Relaxed structures from a DFT study of the etch step (*N)3SiF + H2O(g) → (*N)2SiF(OH) + *NH (H2O breaking the Si-N back bond) on amorphous Si3N4 with 4.3 NH2 and 4.3 NH per nm²

They can include metastable forms and reference structures, such as a clean host or a free molecule. Learned potentials proposed many of the starting structures, and made any amorphous part.

A slab (FH26N45Si31), relaxed in r2SCAN+rVV10 with the first 39 atoms held:
103
Lattice="10.7284 0 0 0.5929 10.8538 0 0 0 22.5" pbc="T T F"
H 2.188 4.547 6
H 5.754 2.33 6.18
H 10.494 4.261 6.169
H 3.997 7.335 6.398
H 6.981 8.052 6.418
H 3.483 2.948 6.589
H 6.258 10.457 6.727
H 5.228 4.859 6.786
Si 1.007 4.577 6.898
H 1.956 8.568 7.009
H 10.335 1.802 7.179
N 3.734 6.919 7.282
Si 5.192 1.868 7.478
N 3.711 2.662 7.536
N 8.811 6.255 7.483
H 2.967 10.382 7.474
N 5.474 0.144 7.553
H 8.732 0.884 7.606
H 11.187 8.916 7.608
N 0.959 6.191 7.706
Si 7.428 7.49 7.714
N 8.138 0.096 7.828
Si 4.791 5.75 7.882
Si 2.231 7.385 7.867
N 10.335 8.554 8.019
N 1.193 3.546 8.275
Si 10.277 6.88 8.401
N 3.258 10.443 8.433
Si 10.619 2.415 8.501
N 6.178 6.616 8.522
Si 6.697 0.455 8.707
N 6.376 2.136 8.839
Si 2.889 3.427 8.774
Si 9.291 9.658 8.783
Si 8.696 4.95 8.914
N 7.897 8.588 8.904
N 9.094 3.269 8.985
N 3.942 4.813 9.137
N 2.371 7.853 9.543
Si 2.264 0.796 9.615
N 0.54 1.131 9.553
Si 3.485 9.261 9.63
Si 7.499 3.029 9.839
N 9.796 5.969 9.784
N 7.274 4.74 9.892
N 3.074 2.264 10.003
N 4.979 8.628 10.001
Si 6.639 8.917 10.039
Si 6.423 6.199 10.216
N 7.102 10.531 10.345
N 9.645 10.515 10.314
Si 3.92 5.095 10.825
N 3.427 10.561 10.809
Si 10.53 0.256 10.888
Si 1.963 7.065 11.104
N 7.034 7.59 11.099
N 5.011 6.285 11.247
N 2.296 5.341 11.277
Si 10.03 5.742 11.44
N 7.798 2.459 11.46
Si 8.425 10.333 11.511
Si 3.658 2.453 11.627
N 4.637 3.795 11.603
Si 4.702 7.945 11.616
N 0.964 9.669 11.604
N 10.52 4.11 11.789
N 11.108 7.044 11.763
N 3.035 7.991 12.144
N 4.744 1.273 12.249
N 10.499 1.35 12.253
Si 9.448 2.766 12.275
Si 4.379 10.71 12.265
Si 1.435 4.253 12.384
Si 10.635 8.569 12.423
N 8.958 8.857 12.373
Si 6.462 1.776 12.546
H 5.111 4.011 12.476
N 8.72 6.016 12.505
Si 7.917 7.505 12.543
N 2.223 2.706 12.591
N 5.258 9.28 12.591
Si 2.14 9.362 12.839
N 7.391 0.386 12.897
Si 1.281 1.386 13.198
H 8.583 5.328 13.236
N 2.932 10.835 13.314
H 5.757 9.119 13.459
H 7.894 10.685 13.735
N 6.234 2.899 13.819
N 9.102 3.183 13.927
N 0.857 8.81 13.87
N 1.339 4.878 13.993
N 7.035 7.627 14.035
H 1.167 5.871 14.083
H 7.055 3.358 14.195
H 9.917 3.638 14.337
H 6.428 6.851 14.269
H 8.882 2.385 14.513
H 5.524 2.702 14.507
H 2.072 4.593 14.626
F 0.83 1.732 14.689
H 0.945 8.181 14.653
H 7.613 7.834 14.839

A slab (FH28N45OSi31), relaxed in r2SCAN+rVV10 with the first 39 atoms held:
106
Lattice="10.7284 0 0 0.5929 10.8538 0 0 0 22.5" pbc="T T F"
H 2.188 4.547 6
H 5.754 2.33 6.18
H 10.494 4.261 6.169
H 3.997 7.335 6.398
H 6.981 8.052 6.418
H 3.483 2.948 6.589
H 6.258 10.457 6.727
H 5.228 4.859 6.786
Si 1.007 4.577 6.898
H 1.956 8.568 7.009
H 10.335 1.802 7.179
N 3.734 6.919 7.282
Si 5.192 1.868 7.478
N 3.711 2.662 7.536
N 8.811 6.255 7.483
H 2.967 10.382 7.474
N 5.474 0.144 7.553
H 8.732 0.884 7.606
H 11.187 8.916 7.608
N 0.959 6.191 7.706
Si 7.428 7.49 7.714
N 8.138 0.096 7.828
Si 4.791 5.75 7.882
Si 2.231 7.385 7.867
N 10.335 8.554 8.019
N 1.193 3.546 8.275
Si 10.277 6.88 8.401
N 3.258 10.443 8.433
Si 10.619 2.415 8.501
N 6.178 6.616 8.522
Si 6.697 0.455 8.707
N 6.376 2.136 8.839
Si 2.889 3.427 8.774
Si 9.291 9.658 8.783
Si 8.696 4.95 8.914
N 7.897 8.588 8.904
N 9.094 3.269 8.985
N 3.942 4.813 9.137
N 2.371 7.853 9.543
Si 2.264 0.793 9.617
N 0.541 1.134 9.554
Si 3.489 9.259 9.63
Si 7.498 3.032 9.842
N 9.794 5.971 9.784
N 7.273 4.743 9.887
N 3.074 2.263 10.002
N 4.98 8.621 10
Si 6.637 8.918 10.04
Si 6.426 6.203 10.219
N 7.099 10.533 10.349
N 9.64 10.517 10.309
Si 3.93 5.086 10.826
N 3.429 10.557 10.811
Si 10.521 0.261 10.88
Si 1.977 7.051 11.098
N 7.025 7.598 11.114
N 5.013 6.279 11.248
N 2.305 5.329 11.279
Si 10.027 5.737 11.436
N 7.797 2.481 11.467
Si 8.42 10.318 11.512
Si 3.663 2.447 11.624
N 4.645 3.786 11.604
Si 4.716 7.94 11.624
N 0.967 9.675 11.593
N 10.522 4.11 11.788
N 0.395 7.028 11.76
N 3.037 7.985 12.139
N 4.746 1.268 12.243
N 10.488 1.35 12.253
Si 9.442 2.775 12.271
N 8.985 8.846 12.341
Si 4.383 10.707 12.269
Si 1.436 4.248 12.382
Si 10.648 8.555 12.384
Si 6.465 1.755 12.546
H 5.119 3.997 12.479
N 8.708 6.006 12.494
N 2.224 2.701 12.589
Si 7.933 7.511 12.553
N 5.234 9.272 12.609
Si 2.15 9.362 12.816
N 7.316 0.317 12.888
Si 1.278 1.386 13.186
H 8.613 5.342 13.254
N 2.924 10.836 13.309
H 5.855 9.163 13.402
H 7.784 0.129 13.773
N 6.249 2.872 13.825
N 9.105 3.19 13.926
N 0.855 8.803 13.861
N 1.323 4.851 13.998
H 1.067 5.823 14.101
N 7.116 7.683 14.058
H 7.06 3.367 14.172
H 9.931 3.615 14.345
H 8.835 2.406 14.51
H 5.578 2.645 14.543
H 6.618 6.905 14.465
H 2.092 4.63 14.615
H 0.986 8.096 14.572
F 0.817 1.708 14.688
H 7.599 8.211 14.772
H 10.419 10.044 14.76
O 9.8 10.647 15.227
H 9.793 0.494 15.53

A slab (FH28N45OSi31), relaxed in r2SCAN+rVV10 with the first 39 atoms held:
106
Lattice="10.7284 0 0 0.5929 10.8538 0 0 0 22.5" pbc="T T F"
H 2.188 4.547 6
H 5.754 2.33 6.18
H 10.494 4.261 6.169
H 3.997 7.335 6.398
H 6.981 8.052 6.418
H 3.483 2.948 6.589
H 6.258 10.457 6.727
H 5.228 4.859 6.786
Si 1.007 4.577 6.898
H 1.956 8.568 7.009
H 10.335 1.802 7.179
N 3.734 6.919 7.282
Si 5.192 1.868 7.478
N 3.711 2.662 7.536
N 8.811 6.255 7.483
H 2.967 10.382 7.474
N 5.474 0.144 7.553
H 8.732 0.884 7.606
H 11.187 8.916 7.608
N 0.959 6.191 7.706
Si 7.428 7.49 7.714
N 8.138 0.096 7.828
Si 4.791 5.75 7.882
Si 2.231 7.385 7.867
N 10.335 8.554 8.019
N 1.193 3.546 8.275
Si 10.277 6.88 8.401
N 3.258 10.443 8.433
Si 10.619 2.415 8.501
N 6.178 6.616 8.522
Si 6.697 0.455 8.707
N 6.376 2.136 8.839
Si 2.889 3.427 8.774
Si 9.291 9.658 8.783
Si 8.696 4.95 8.914
N 7.897 8.588 8.904
N 9.094 3.269 8.985
N 3.942 4.813 9.137
N 2.371 7.853 9.543
Si 2.261 0.793 9.615
N 0.539 1.129 9.551
Si 3.487 9.26 9.631
Si 7.501 3.027 9.842
N 9.796 5.968 9.782
N 7.274 4.739 9.893
N 3.063 2.266 10.007
N 4.981 8.628 10
Si 6.64 8.917 10.04
Si 6.424 6.199 10.216
N 7.102 10.531 10.345
N 9.644 10.515 10.314
Si 3.921 5.097 10.826
N 3.43 10.562 10.81
Si 10.528 0.254 10.884
Si 1.966 7.065 11.104
N 7.033 7.59 11.101
N 5.012 6.285 11.245
N 2.298 5.341 11.28
Si 10.034 5.743 11.437
N 7.806 2.458 11.46
Si 8.423 10.334 11.512
Si 3.667 2.45 11.62
N 4.636 3.796 11.604
Si 4.706 7.945 11.617
N 0.965 9.672 11.604
N 10.529 4.111 11.785
N 11.11 7.047 11.759
N 3.037 7.993 12.141
N 10.504 1.355 12.247
N 4.747 1.275 12.251
Si 9.449 2.773 12.274
Si 4.384 10.711 12.266
Si 1.435 4.266 12.395
Si 10.635 8.57 12.422
N 8.959 8.857 12.372
H 5.131 4.005 12.468
N 8.725 6.015 12.504
Si 7.919 7.503 12.544
Si 6.469 1.783 12.565
N 2.24 2.712 12.619
N 5.257 9.28 12.594
Si 2.141 9.36 12.837
N 7.394 0.385 12.898
Si 1.273 1.377 13.188
H 8.587 5.323 13.232
N 2.932 10.836 13.312
H 5.767 9.117 13.456
H 7.909 10.693 13.742
N 6.247 2.9 13.824
N 9.113 3.203 13.92
N 0.859 8.809 13.869
N 1.321 4.888 13.999
N 7.037 7.623 14.034
H 1.058 5.862 14.075
H 7.041 3.419 14.169
H 9.935 3.637 14.336
H 6.44 6.842 14.278
H 3.182 2.91 14.379
H 8.836 2.432 14.518
H 5.47 2.826 14.472
H 2.079 4.682 14.639
H 0.952 8.175 14.648
F 0.843 1.725 14.689
H 7.606 7.855 14.837
O 3.597 3.078 15.246
H 3.109 2.501 15.841

A slab (FH28N45OSi31), relaxed in r2SCAN+rVV10 with the first 39 atoms held:
106
Lattice="10.7284 0 0 0.5929 10.8538 0 0 0 22.5" pbc="T T F"
H 2.188 4.547 6
H 5.754 2.33 6.18
H 10.494 4.261 6.169
H 3.997 7.335 6.398
H 6.981 8.052 6.418
H 3.483 2.948 6.589
H 6.258 10.457 6.727
H 5.228 4.859 6.786
Si 1.007 4.577 6.898
H 1.956 8.568 7.009
H 10.335 1.802 7.179
N 3.734 6.919 7.282
Si 5.192 1.868 7.478
N 3.711 2.662 7.536
N 8.811 6.255 7.483
H 2.967 10.382 7.474
N 5.474 0.144 7.553
H 8.732 0.884 7.606
H 11.187 8.916 7.608
N 0.959 6.191 7.706
Si 7.428 7.49 7.714
N 8.138 0.096 7.828
Si 4.791 5.75 7.882
Si 2.231 7.385 7.867
N 10.335 8.554 8.019
N 1.193 3.546 8.275
Si 10.277 6.88 8.401
N 3.258 10.443 8.433
Si 10.619 2.415 8.501
N 6.178 6.616 8.522
Si 6.697 0.455 8.707
N 6.376 2.136 8.839
Si 2.889 3.427 8.774
Si 9.291 9.658 8.783
Si 8.696 4.95 8.914
N 7.897 8.588 8.904
N 9.094 3.269 8.985
N 3.942 4.813 9.137
N 2.371 7.853 9.543
Si 2.261 0.796 9.613
N 0.539 1.132 9.553
Si 3.483 9.259 9.629
Si 7.498 3.029 9.843
N 9.796 5.97 9.785
N 7.274 4.741 9.892
N 3.075 2.262 9.998
N 4.979 8.632 10.001
Si 6.639 8.919 10.038
Si 6.424 6.2 10.216
N 7.104 10.531 10.344
N 9.646 10.513 10.315
Si 3.921 5.094 10.826
N 3.416 10.558 10.81
Si 10.527 0.258 10.887
Si 1.964 7.065 11.104
N 7.03 7.593 11.103
N 5.011 6.285 11.244
N 2.295 5.342 11.275
Si 10.029 5.746 11.442
N 7.795 2.465 11.465
Si 8.425 10.334 11.513
Si 3.661 2.452 11.621
N 4.635 3.796 11.607
Si 4.707 7.944 11.615
N 0.968 9.678 11.613
N 10.518 4.114 11.794
N 11.11 7.048 11.765
N 3.038 7.992 12.143
N 4.748 1.268 12.225
Si 4.391 10.709 12.246
N 10.492 1.354 12.252
Si 9.44 2.773 12.279
Si 1.435 4.254 12.38
Si 10.639 8.573 12.429
N 8.962 8.858 12.374
H 5.094 4.001 12.493
N 8.72 6.019 12.508
Si 7.918 7.508 12.547
Si 6.459 1.779 12.558
N 2.219 2.704 12.577
N 5.256 9.28 12.591
Si 2.148 9.362 12.839
N 7.388 0.385 12.896
Si 1.274 1.394 13.183
H 8.574 5.325 13.231
N 2.946 10.842 13.321
H 5.77 9.128 13.453
H 7.895 10.693 13.741
N 6.19 2.871 13.843
N 9.096 3.189 13.928
N 0.867 8.811 13.875
N 1.35 4.863 13.996
N 7.036 7.637 14.035
H 1.154 5.849 14.096
H 6.99 3.34 14.244
H 9.913 3.628 14.348
H 6.43 6.864 14.283
H 8.838 2.402 14.514
H 5.495 2.58 14.524
H 2.114 4.599 14.603
H 0.959 8.171 14.649
F 0.846 1.718 14.688
H 7.603 7.874 14.839
H 3.405 0.751 14.918
O 3.991 1.248 15.516
H 3.407 1.516 16.231

A slab (FH28N45OSi31), relaxed in r2SCAN+rVV10 with the first 39 atoms held:
106
Lattice="10.7284 0 0 0.5929 10.8538 0 0 0 22.5" pbc="T T F"
H 2.188 4.547 6
H 5.754 2.33 6.18
H 10.494 4.261 6.169
H 3.997 7.335 6.398
H 6.981 8.052 6.418
H 3.483 2.948 6.589
H 6.258 10.457 6.727
H 5.228 4.859 6.786
Si 1.007 4.577 6.898
H 1.956 8.568 7.009
H 10.335 1.802 7.179
N 3.734 6.919 7.282
Si 5.192 1.868 7.478
N 3.711 2.662 7.536
N 8.811 6.255 7.483
H 2.967 10.382 7.474
N 5.474 0.144 7.553
H 8.732 0.884 7.606
H 11.187 8.916 7.608
N 0.959 6.191 7.706
Si 7.428 7.49 7.714
N 8.138 0.096 7.828
Si 4.791 5.75 7.882
Si 2.231 7.385 7.867
N 10.335 8.554 8.019
N 1.193 3.546 8.275
Si 10.277 6.88 8.401
N 3.258 10.443 8.433
Si 10.619 2.415 8.501
N 6.178 6.616 8.522
Si 6.697 0.455 8.707
N 6.376 2.136 8.839
Si 2.889 3.427 8.774
Si 9.291 9.658 8.783
Si 8.696 4.95 8.914
N 7.897 8.588 8.904
N 9.094 3.269 8.985
N 3.942 4.813 9.137
N 2.371 7.853 9.543
Si 2.264 0.793 9.617
N 0.542 1.134 9.553
Si 3.489 9.259 9.63
Si 7.498 3.032 9.842
N 9.794 5.971 9.784
N 7.273 4.743 9.887
N 3.074 2.263 10.003
N 4.98 8.621 10
Si 6.637 8.919 10.04
Si 6.426 6.202 10.219
N 7.099 10.533 10.348
N 9.64 10.518 10.309
Si 3.929 5.086 10.826
N 3.429 10.557 10.811
Si 10.521 0.26 10.879
Si 1.977 7.051 11.098
N 7.025 7.598 11.114
N 5.013 6.279 11.247
N 2.305 5.329 11.279
Si 10.027 5.737 11.437
N 7.797 2.481 11.466
Si 8.42 10.318 11.512
Si 3.663 2.447 11.625
N 4.644 3.787 11.605
Si 4.716 7.939 11.624
N 0.968 9.674 11.591
N 10.522 4.11 11.789
N 0.394 7.027 11.762
N 3.036 7.984 12.14
N 4.746 1.268 12.244
N 10.489 1.348 12.252
Si 9.442 2.773 12.271
N 8.985 8.846 12.34
Si 4.384 10.707 12.269
Si 1.437 4.248 12.382
Si 10.648 8.555 12.383
Si 6.466 1.756 12.546
H 5.119 3.998 12.479
N 8.707 6.005 12.494
N 2.224 2.701 12.59
Si 7.933 7.511 12.553
N 5.236 9.272 12.608
Si 2.15 9.363 12.815
N 7.319 0.319 12.886
Si 1.277 1.385 13.187
H 8.615 5.345 13.257
N 2.925 10.835 13.309
H 5.852 9.16 13.404
H 7.772 0.118 13.775
N 6.251 2.873 13.826
N 9.106 3.183 13.928
N 0.854 8.807 13.86
N 1.327 4.853 13.998
H 1.083 5.828 14.101
N 7.118 7.684 14.06
H 7.067 3.36 14.175
H 9.932 3.612 14.344
H 8.854 2.388 14.507
H 5.578 2.648 14.543
H 6.625 6.905 14.469
H 2.092 4.622 14.616
H 0.982 8.103 14.575
F 0.817 1.706 14.688
H 7.604 8.214 14.77
H 10.408 10.038 14.759
O 9.76 10.601 15.237
H 9.724 0.431 15.622

A slab (FH28N45OSi31), relaxed in r2SCAN+rVV10 with the first 39 atoms held:
106
Lattice="10.7284 0 0 0.5929 10.8538 0 0 0 22.5" pbc="T T F"
H 2.188 4.547 6
H 5.754 2.33 6.18
H 10.494 4.261 6.169
H 3.997 7.335 6.398
H 6.981 8.052 6.418
H 3.483 2.948 6.589
H 6.258 10.457 6.727
H 5.228 4.859 6.786
Si 1.007 4.577 6.898
H 1.956 8.568 7.009
H 10.335 1.802 7.179
N 3.734 6.919 7.282
Si 5.192 1.868 7.478
N 3.711 2.662 7.536
N 8.811 6.255 7.483
H 2.967 10.382 7.474
N 5.474 0.144 7.553
H 8.732 0.884 7.606
H 11.187 8.916 7.608
N 0.959 6.191 7.706
Si 7.428 7.49 7.714
N 8.138 0.096 7.828
Si 4.791 5.75 7.882
Si 2.231 7.385 7.867
N 10.335 8.554 8.019
N 1.193 3.546 8.275
Si 10.277 6.88 8.401
N 3.258 10.443 8.433
Si 10.619 2.415 8.501
N 6.178 6.616 8.522
Si 6.697 0.455 8.707
N 6.376 2.136 8.839
Si 2.889 3.427 8.774
Si 9.291 9.658 8.783
Si 8.696 4.95 8.914
N 7.897 8.588 8.904
N 9.094 3.269 8.985
N 3.942 4.813 9.137
N 2.371 7.853 9.543
Si 2.253 0.783 9.638
N 0.537 1.149 9.576
Si 3.504 9.251 9.624
Si 7.46 3.054 9.833
N 9.807 5.974 9.788
N 7.27 4.754 9.857
N 3.054 2.267 10.003
N 5.003 8.618 9.997
Si 6.667 8.907 10.058
Si 6.446 6.206 10.209
N 9.662 10.434 10.3
N 7.116 10.53 10.35
Si 3.934 5.086 10.833
N 3.448 10.545 10.826
Si 10.479 0.307 10.885
Si 1.999 7.057 11.133
N 7.123 7.557 11.077
N 5.035 6.278 11.241
N 2.317 5.319 11.341
Si 10.081 5.78 11.436
N 7.666 2.61 11.486
Si 8.44 10.317 11.519
Si 3.688 2.436 11.592
N 4.668 3.784 11.596
Si 4.718 7.924 11.603
N 1 9.824 11.722
N 10.532 4.135 11.806
N 0.415 7.105 11.778
N 10.12 1.41 12.134
N 3.065 8.016 12.148
N 4.795 1.263 12.15
Si 4.531 10.654 12.196
Si 9.295 2.893 12.258
Si 1.436 4.164 12.431
N 9.012 8.88 12.423
H 5.097 4.022 12.486
N 8.747 6.006 12.501
Si 10.7 8.634 12.468
N 5.42 9.224 12.5
Si 6.453 1.791 12.561
N 2.3 2.634 12.648
Si 7.965 7.518 12.553
N 7.306 0.345 12.865
Si 2.238 9.435 12.862
H 10.308 1.036 13.055
H 8.937 5.586 13.401
N 3.27 10.712 13.437
H 5.722 9.068 13.454
H 7.77 0.192 13.746
Si 2.22 1.45 13.912
N 0.958 8.862 13.921
N 6.127 2.748 13.958
N 8.967 3.064 13.955
N 1.335 4.728 14.06
N 7.131 7.569 14.06
H 8.437 3.882 14.217
H 0.894 5.626 14.207
H 5.272 2.488 14.435
H 9.822 3.044 14.505
H 6.722 6.737 14.458
H 6.89 2.816 14.613
H 2.182 4.678 14.61
H 1.111 8.134 14.607
O 0.779 1.394 14.691
H 7.436 8.213 14.772
H 0.548 0.51 15.003
F 3.294 1.924 15.011

A slab (FH28N45OSi31), relaxed in r2SCAN+rVV10 with the first 39 atoms held:
106
Lattice="10.7284 0 0 0.5929 10.8538 0 0 0 22.5" pbc="T T F"
H 2.188 4.547 6
H 5.754 2.33 6.18
H 10.494 4.26 6.169
H 3.997 7.335 6.398
H 6.981 8.052 6.418
H 3.483 2.948 6.589
H 6.258 10.457 6.727
H 5.228 4.858 6.786
Si 1.007 4.578 6.898
H 1.956 8.568 7.009
H 10.335 1.802 7.178
N 3.734 6.919 7.282
Si 5.192 1.868 7.478
N 3.711 2.662 7.536
N 8.811 6.255 7.483
H 2.967 10.382 7.474
N 5.474 0.144 7.553
H 8.732 0.884 7.606
H 11.187 8.916 7.608
N 0.959 6.191 7.706
Si 7.428 7.49 7.714
N 8.138 0.096 7.828
Si 4.791 5.75 7.882
Si 2.231 7.385 7.867
N 10.335 8.554 8.019
N 1.193 3.546 8.276
Si 10.277 6.88 8.401
N 3.258 10.443 8.433
Si 10.619 2.415 8.501
N 6.178 6.616 8.522
Si 6.696 0.455 8.708
N 6.376 2.136 8.84
Si 2.89 3.427 8.774
Si 9.291 9.658 8.783
Si 8.696 4.95 8.914
N 7.897 8.588 8.904
N 9.094 3.269 8.985
N 3.942 4.813 9.137
N 2.371 7.853 9.543
Si 2.254 0.784 9.635
N 0.537 1.141 9.564
Si 3.502 9.253 9.624
Si 7.465 3.05 9.829
N 9.809 5.972 9.788
N 7.273 4.752 9.866
N 3.052 2.266 10.006
N 5.001 8.622 9.99
Si 6.665 8.912 10.056
Si 6.444 6.206 10.209
N 9.662 10.435 10.304
N 7.118 10.533 10.348
Si 3.929 5.09 10.831
N 3.448 10.548 10.826
Si 10.488 0.298 10.877
Si 1.993 7.065 11.133
N 7.107 7.564 11.08
N 5.031 6.28 11.242
N 2.314 5.326 11.347
Si 10.074 5.786 11.444
N 7.689 2.571 11.47
Si 8.443 10.339 11.522
Si 3.685 2.438 11.598
N 4.665 3.782 11.574
Si 4.72 7.931 11.597
N 0.997 9.816 11.722
N 10.53 4.138 11.803
N 0.407 7.115 11.77
N 10.154 1.41 12.117
N 3.066 8.021 12.148
N 4.791 1.267 12.185
Si 9.325 2.886 12.246
Si 4.523 10.656 12.203
Si 1.433 4.17 12.431
N 8.991 8.886 12.435
Si 6.456 1.81 12.548
H 5.107 3.995 12.465
N 8.77 6.033 12.521
Si 10.687 8.636 12.473
N 5.421 9.233 12.501
Si 7.952 7.514 12.553
N 2.301 2.646 12.658
N 7.387 0.418 12.883
Si 2.231 9.434 12.866
H 10.335 1.039 13.041
H 8.66 5.358 13.269
H 5.736 9.052 13.45
N 3.261 10.714 13.438
H 7.906 10.735 13.734
Si 2.225 1.455 13.921
N 6.164 2.861 13.868
N 9.044 3.263 13.919
N 0.951 8.861 13.924
N 7.057 7.583 14.044
N 1.289 4.735 14.059
H 0.821 5.622 14.191
H 6.904 3.42 14.266
H 6.535 6.751 14.291
H 9.92 3.548 14.352
H 8.665 2.503 14.471
H 5.41 2.65 14.505
H 2.119 4.702 14.635
H 1.1 8.132 14.61
O 0.792 1.391 14.71
H 7.607 7.867 14.844
H 0.57 0.501 15.011
F 3.316 1.924 15.004
